Relaxed structures from a DFT study of these cases:
- the reaction Ru(tmm)(CO)3 → Ru(tmm)(CO)2* + CO (Ru(tmm)(CO)3 = tricarbonyl(trimethylenemethane)ruthenium) at a full inhibitor layer of methanesulfonic acid (bound by MeSO3H + OH* → CH3SO3* + H2O; 3.4 per nm²), less one molecule per cell, on amorphous SiO2 with 4.1 OH per nm²
- the reaction O-H* + Ru(tmm)(CO)3 → O-Ru(CO)3(tmm·H)* (Ru(tmm)(CO)3 = tricarbonyl(trimethylenemethane)ruthenium) at a full inhibitor layer of methanesulfonic acid (bound by MeSO3H + OH* → CH3SO3* + H2O; 3.4 per nm²), less one molecule per cell, on amorphous SiO2 with 4.1 OH per nm²
- the reaction [CH3O3S]* + Ru(tmm)(CO)3 → [CH3O3S]Ru(tmm)(CO)2* + CO (Ru(tmm)(CO)3 = tricarbonyl(trimethylenemethane)ruthenium) at a full inhibitor layer of methanesulfonic acid (bound by MeSO3H + OH* → CH3SO3* + H2O; 3.4 per nm²), less one molecule per cell, on amorphous SiO2 with 4.1 OH per nm²
- tricarbonyl(trimethylenemethane)ruthenium adsorbed on a full inhibitor layer of methanesulfonic acid (bound by MeSO3H + OH* → CH3SO3* + H2O; 3.4 per nm²), less one molecule per cell, on amorphous SiO2 with 4.1 OH per nm²
- tricarbonyl(trimethylenemethane)ruthenium adsorbed on a full inhibitor layer of methanesulfonic acid (bound by MeSO3H + OH* → CH3SO3* + H2O; 3.4 per nm²) on amorphous SiO2 with 4.1 OH per nm²
- the reaction [CH3O3S]* + Ru(tmm)(CO)3 → [CH3O3S]Ru(tmm)(CO)2* + CO (Ru(tmm)(CO)3 = tricarbonyl(trimethylenemethane)ruthenium) at a full inhibitor layer of methanesulfonic acid (bound by MeSO3H + OH* → CH3SO3* + H2O; 3.4 per nm²) on amorphous SiO2 with 4.1 OH per nm²
- the reaction Ru(tmm)(CO)3 → Ru(tmm)(CO)2* + CO (Ru(tmm)(CO)3 = tricarbonyl(trimethylenemethane)ruthenium) at a full inhibitor layer of methanesulfonic acid (bound by MeSO3H + OH* → CH3SO3* + H2O; 3.4 per nm²) on amorphous SiO2 with 4.1 OH per nm²

They can include metastable forms and reference structures, such as a clean host or a free molecule. Learned potentials proposed many of the starting structures, and made any amorphous part.

A slab (C4H20O68S4Si29), relaxed in r2SCAN+rVV10 with the first 34 atoms held:
125
Lattice="12.0481 0 0 -0.1842 12.0409 0 0 0 27.5" pbc="T T F"
H 6.495 8.504 6
H 1.397 2.37 6.221
H 5.891 4.253 6.189
H 11.44 11.547 6.235
O 0.269 11.591 6.618
O 0.771 2.226 6.933
O 8.161 3.645 7.092
H 10.633 4.226 7.212
Si 6.606 3.958 7.436
Si 6.571 8.685 7.449
Si 0.771 0.764 7.654
O 7.192 10.182 7.743
H 2.94 4.14 7.884
Si 9.444 3.98 8.027
O 5.941 2.668 8.148
O 7.549 7.546 8.092
O 5.076 8.57 8.086
O 2.237 0.405 8.21
O 6.488 5.182 8.481
O 9.145 0.083 8.704
O 11.695 0.874 8.784
O 9.067 5.368 8.81
O 3.884 10.753 8.875
O 9.703 2.679 8.951
Si 7.654 6.183 8.968
Si 7.948 10.878 9
Si 3.326 0.06 9.347
Si 10.2 1.178 9.301
Si 4.285 9.267 9.312
O 8.806 9.659 9.647
O 2.968 8.441 9.835
O 6.863 11.426 10.101
O 5.329 9.28 10.562
O 2.308 11.819 10.685
Si 3.012 4.298 9.33
O 3.014 5.893 9.466
O 4.467 1.165 9.657
Si 5.356 2.514 9.656
O 4.38 3.747 9.989
O 1.804 3.6 10.157
O 7.332 6.434 10.53
Si 2.855 7.024 10.575
O 6.54 2.624 10.763
O 10.345 1.106 10.904
Si 9.197 9.476 11.217
O 1.41 6.802 11.281
O 11.728 3.297 11.546
O 10.682 10.006 11.487
O 4.134 7.031 11.588
Si 1.297 3.317 11.672
O 9.022 7.959 11.74
Si 7.096 11.48 11.717
O 9.033 3.18 11.755
Si 10.451 2.382 11.909
Si 4.975 8.404 11.918
Si 7.597 2.444 11.97
Si 7.682 7.078 11.964
Si 2 0.282 12.139
O 7.934 0.869 12.064
O 8.169 10.352 12.088
O 1.948 1.921 12.218
O 0.314 11.81 12.36
O 6.413 7.948 12.492
O 1.694 4.584 12.646
Si 1.165 6.131 12.738
O 5.86 11.298 12.741
Si 11.404 10.604 12.804
O 3.992 9.247 12.873
O 7.976 5.949 13.081
O 11.683 6.144 13.31
O 2.741 11.603 13.258
O 10.746 1.842 13.396
O 7.035 2.839 13.441
O 0.211 9.352 13.363
O 1.906 7.179 13.747
O 10.305 11.265 13.823
H 5.206 5.731 13.962
Si 3.367 10.276 13.966
Si 10.225 0.716 14.411
Si 1.123 8.495 14.389
Si 5.936 11.33 14.405
Si 8.57 5.627 14.539
O 9.197 4.149 14.572
O 8.718 1.116 14.807
Si 7.321 1.934 14.773
O 6.161 0.833 14.854
Si 11.31 6.491 14.864
O 2.298 9.468 14.882
O 4.547 10.728 14.945
C 4.889 5.797 15.002
O 9.72 6.691 14.992
O 7.207 10.53 14.978
H 3.976 6.388 15.078
H 7.064 9.585 15.15
O 6.383 7.917 15.338
H 9.598 3.887 15.429
H 4.756 4.809 15.442
O 0.066 7.787 15.409
O 11.853 5.159 15.696
O 7.382 5.715 15.684
O 11.12 0.878 15.787
S 6.125 6.635 15.932
O 7.183 2.92 16.078
O 0.018 10.784 16.193
H 9.262 10.745 16.512
H 0.95 2.861 16.555
S 11.335 11.814 16.868
O 10.348 3.737 16.967
S 11.516 4.576 17.133
O 5.827 6.55 17.322
O 5.137 2.817 17.415
C 0.875 3.562 17.383
C 9.761 11.202 17.368
S 6.537 2.537 17.499
H 1.752 4.201 17.461
H 9.167 12.023 17.765
O 0.081 0.495 17.937
O 6.993 1.226 17.852
O 11.456 5.638 18.081
H 9.953 10.454 18.135
H 6.992 4.726 18.204
H 0.703 3.012 18.305
H 8.405 3.625 18.402
C 7.329 3.737 18.506
H 7.01 3.521 19.524

A slab (C11H26O71RuS4Si29), relaxed in r2SCAN+rVV10 with the first 34 atoms held:
142
Lattice="12.0481 0 0 -0.1842 12.0409 0 0 0 30" pbc="T T F"
H 6.495 8.504 6
H 1.397 2.37 6.221
H 5.891 4.253 6.189
H 11.44 11.547 6.235
O 0.269 11.591 6.618
O 0.771 2.226 6.933
O 8.161 3.645 7.092
H 10.633 4.226 7.212
Si 6.606 3.958 7.436
Si 6.571 8.685 7.449
Si 0.771 0.764 7.654
O 7.192 10.182 7.744
H 2.94 4.14 7.884
Si 9.444 3.98 8.027
O 5.941 2.668 8.148
O 7.549 7.546 8.092
O 5.076 8.57 8.086
O 2.237 0.405 8.21
O 6.488 5.182 8.481
O 9.145 0.083 8.704
O 11.695 0.874 8.784
O 9.067 5.368 8.81
O 3.884 10.753 8.875
O 9.703 2.679 8.951
Si 7.654 6.183 8.968
Si 7.948 10.878 9.001
Si 3.326 0.06 9.346
Si 10.2 1.178 9.301
Si 4.285 9.267 9.312
O 8.806 9.659 9.647
O 2.968 8.441 9.835
O 6.863 11.426 10.101
O 5.329 9.28 10.562
O 2.308 11.819 10.685
Si 3.01 4.299 9.33
O 3.003 5.894 9.469
O 4.465 1.166 9.657
Si 5.354 2.516 9.656
O 4.379 3.749 9.987
O 1.802 3.596 10.153
O 7.329 6.44 10.528
Si 2.85 7.026 10.579
O 6.538 2.621 10.763
O 10.348 1.106 10.904
Si 9.194 9.477 11.218
O 1.408 6.803 11.293
O 11.728 3.298 11.548
O 10.68 10.008 11.486
O 4.131 7.03 11.588
O 9.034 3.185 11.746
Si 1.297 3.318 11.669
O 9.018 7.961 11.742
Si 7.099 11.488 11.716
Si 10.45 2.385 11.904
Si 4.978 8.398 11.914
Si 7.599 2.45 11.967
Si 7.681 7.074 11.966
Si 2.004 0.282 12.14
O 7.942 0.874 12.067
O 8.162 10.351 12.088
O 1.947 1.92 12.213
O 0.32 11.809 12.373
O 6.409 7.937 12.501
O 1.698 4.581 12.645
O 5.86 11.322 12.741
Si 1.171 6.127 12.751
Si 11.406 10.6 12.803
O 4.001 9.252 12.867
O 7.995 5.934 13.063
O 11.692 6.12 13.334
O 0.224 9.347 13.346
O 2.757 11.615 13.26
O 10.734 1.842 13.394
O 7.046 2.853 13.438
O 1.91 7.174 13.761
O 10.288 11.267 13.805
Si 3.381 10.28 13.959
Si 10.198 0.712 14.394
O 3.979 3.133 14.447
Si 1.13 8.497 14.389
Si 5.947 11.369 14.403
Si 8.57 5.616 14.527
H 4.854 6.223 14.515
O 9.199 4.139 14.568
O 8.713 1.141 14.825
Si 7.313 1.962 14.78
O 6.135 0.875 14.853
Si 11.305 6.497 14.878
O 2.315 9.468 14.872
O 4.572 10.723 14.938
C 3.121 2.699 15.034
O 9.712 6.682 14.993
O 7.253 10.648 14.987
H 7.203 9.688 15.133
O 6.839 8.033 15.343
H 9.602 3.87 15.421
O 0.054 7.804 15.399
O 7.345 5.68 15.644
C 4.855 6.344 15.597
O 11.11 0.861 15.781
O 11.842 5.185 15.754
H 4.147 7.116 15.902
O 0.043 10.749 15.912
O 7.198 2.944 16.087
H 4.647 5.401 16.102
S 6.445 6.885 16.116
S 11.553 11.805 16.708
O 10.383 3.655 16.946
H 9.452 10.793 16.922
H 1.089 3.105 16.976
H 3.754 0.681 17.192
S 11.397 4.661 17.182
O 5.151 3.068 17.414
S 6.516 2.639 17.505
O 6.498 6.94 17.539
O 0.583 0.504 17.571
H 4.295 11.072 17.558
C 10.166 11.23 17.622
C 0.819 3.867 17.705
H 1.596 4.621 17.817
O 6.832 1.293 17.87
O 1.836 8.537 17.867
C 3.706 11.913 17.9
O 11.068 5.769 18.018
H 9.909 0.029 18.154
H 7.217 4.779 18.193
C 1.735 9.622 18.252
H 10.536 10.475 18.315
H 8.474 3.518 18.442
C 7.416 3.759 18.514
H 0.592 3.4 18.663
H 2.841 2.052 19.046
Ru 1.809 11.353 18.971
C 3.852 0.161 19.292
H 7.046 3.601 19.526
C 2.979 1.206 19.711
H 4.161 10.146 19.819
C 3.59 11.017 20.118
C 0.554 11.089 20.353
H 2.853 1.395 20.77
H 3.463 11.141 21.188
O -0.14 10.899 21.254

A slab (C10H26O70RuS4Si29), relaxed in r2SCAN+rVV10 with the first 34 atoms held:
140
Lattice="12.0481 0 0 -0.1842 12.0409 0 0 0 30" pbc="T T F"
H 6.495 8.504 6
H 1.397 2.37 6.221
H 5.891 4.253 6.189
H 11.44 11.547 6.235
O 0.269 11.591 6.618
O 0.771 2.226 6.933
O 8.161 3.645 7.092
H 10.633 4.226 7.212
Si 6.606 3.958 7.436
Si 6.571 8.685 7.449
Si 0.771 0.764 7.654
O 7.192 10.182 7.744
H 2.94 4.14 7.884
Si 9.444 3.98 8.027
O 5.941 2.668 8.148
O 7.549 7.546 8.092
O 5.076 8.57 8.086
O 2.237 0.405 8.21
O 6.488 5.182 8.481
O 9.145 0.083 8.704
O 11.695 0.874 8.784
O 9.067 5.368 8.81
O 3.884 10.753 8.875
O 9.703 2.679 8.951
Si 7.654 6.183 8.968
Si 7.948 10.878 9.001
Si 3.326 0.06 9.346
Si 10.2 1.178 9.301
Si 4.285 9.267 9.312
O 8.806 9.659 9.647
O 2.968 8.441 9.835
O 6.863 11.426 10.101
O 5.329 9.28 10.562
O 2.308 11.819 10.685
Si 3.011 4.299 9.331
O 3.003 5.894 9.472
O 4.465 1.167 9.657
Si 5.355 2.516 9.656
O 4.381 3.751 9.987
O 1.806 3.595 10.157
O 7.331 6.435 10.529
Si 2.85 7.027 10.581
O 6.537 2.623 10.765
O 10.348 1.109 10.903
Si 9.198 9.475 11.216
O 1.408 6.804 11.297
O 11.732 3.303 11.547
O 10.685 10.001 11.484
O 4.132 7.033 11.589
O 9.033 3.187 11.744
Si 1.301 3.318 11.674
O 9.021 7.958 11.74
Si 7.101 11.484 11.717
Si 10.452 2.391 11.899
Si 4.975 8.403 11.918
Si 7.6 2.447 11.967
Si 7.68 7.077 11.964
Si 2.003 0.283 12.14
O 7.941 0.872 12.064
O 8.172 10.353 12.087
O 1.949 1.921 12.219
O 0.317 11.811 12.363
O 6.413 7.948 12.492
O 1.705 4.583 12.648
O 5.867 11.306 12.745
Si 1.173 6.127 12.755
Si 11.41 10.599 12.799
O 3.997 9.251 12.873
O 7.972 5.944 13.077
O 11.698 6.119 13.344
O 2.746 11.607 13.26
O 10.735 1.847 13.387
O 7.048 2.844 13.442
O 0.225 9.351 13.353
O 1.913 7.181 13.759
O 10.299 11.266 13.806
H 5.142 5.818 14.037
Si 3.375 10.279 13.967
Si 10.214 0.713 14.388
Si 1.13 8.499 14.394
Si 5.946 11.344 14.408
Si 8.567 5.636 14.538
O 9.203 4.162 14.577
O 8.724 1.123 14.821
Si 7.326 1.945 14.778
O 6.159 0.85 14.854
Si 11.3 6.506 14.884
O 2.308 9.473 14.885
O 4.558 10.732 14.944
O 9.709 6.715 14.973
O 7.227 10.572 14.99
C 4.869 5.9 15.088
H 3.983 6.525 15.199
H 7.114 9.621 15.154
O 6.468 7.956 15.336
H 9.588 3.883 15.435
O 0.06 7.804 15.407
H 4.718 4.92 15.541
O 7.376 5.716 15.68
O 11.142 0.89 15.756
O 11.808 5.194 15.775
S 6.172 6.696 15.961
O -0.011 10.743 16.005
O 7.208 2.929 16.084
S 11.555 11.867 16.741
O 10.363 3.66 16.978
H 9.424 10.949 17.044
H 1.077 3.168 17.074
H 3.81 0.496 17.215
S 11.35 4.694 17.209
O 5.1 2.94 17.315
O 5.919 6.647 17.362
O 0.626 0.591 17.539
S 6.48 2.591 17.476
H 4.189 10.865 17.74
C 10.157 11.413 17.706
C 0.784 3.948 17.775
O 6.857 1.266 17.861
H 1.542 4.723 17.874
O 10.983 5.813 18.011
C 3.679 11.786 17.996
H 9.934 0.266 18.173
H 7.008 4.767 18.189
O 1.48 8.607 18.198
H 8.349 3.595 18.464
C 7.276 3.763 18.512
C 1.495 9.718 18.509
H 10.506 10.702 18.454
H 0.557 3.505 18.744
H 2.995 2.1 18.919
Ru 1.729 11.493 19.081
C 3.836 0.161 19.355
H 6.894 3.572 19.514
C 3.053 1.312 19.661
H 3.954 10.17 20.083
C 3.461 11.113 20.287
C 0.448 11.478 20.46
H 2.938 1.608 20.697
H 3.334 11.349 21.337
O 11.781 11.442 21.365
